Relaxed crystal structures

Ac2Au (Pnma), relaxed in r2SCAN:
{"group": "Pnma", "cell": {"a": 7.869, "b": 5.386, "c": 9.898}, "sites": [["Ac", "4c", 0.0085, 0.25, 0.1649], ["Ac", "4c", 0.1397, 0.25, 0.5894], ["Au", "4c", 0.2379, 0.25, 0.9015]]}

La2Au (Pnma), relaxed in PBEsol:
{"group": "Pnma", "cell": {"a": 7.272, "b": 5.082, "c": 9.386}, "sites": [["La", "4c", -0.0011, 0.25, 0.1793], ["La", "4c", 0.1575, 0.25, 0.5896], ["Au", "4c", 0.2407, 0.25, 0.909]]}
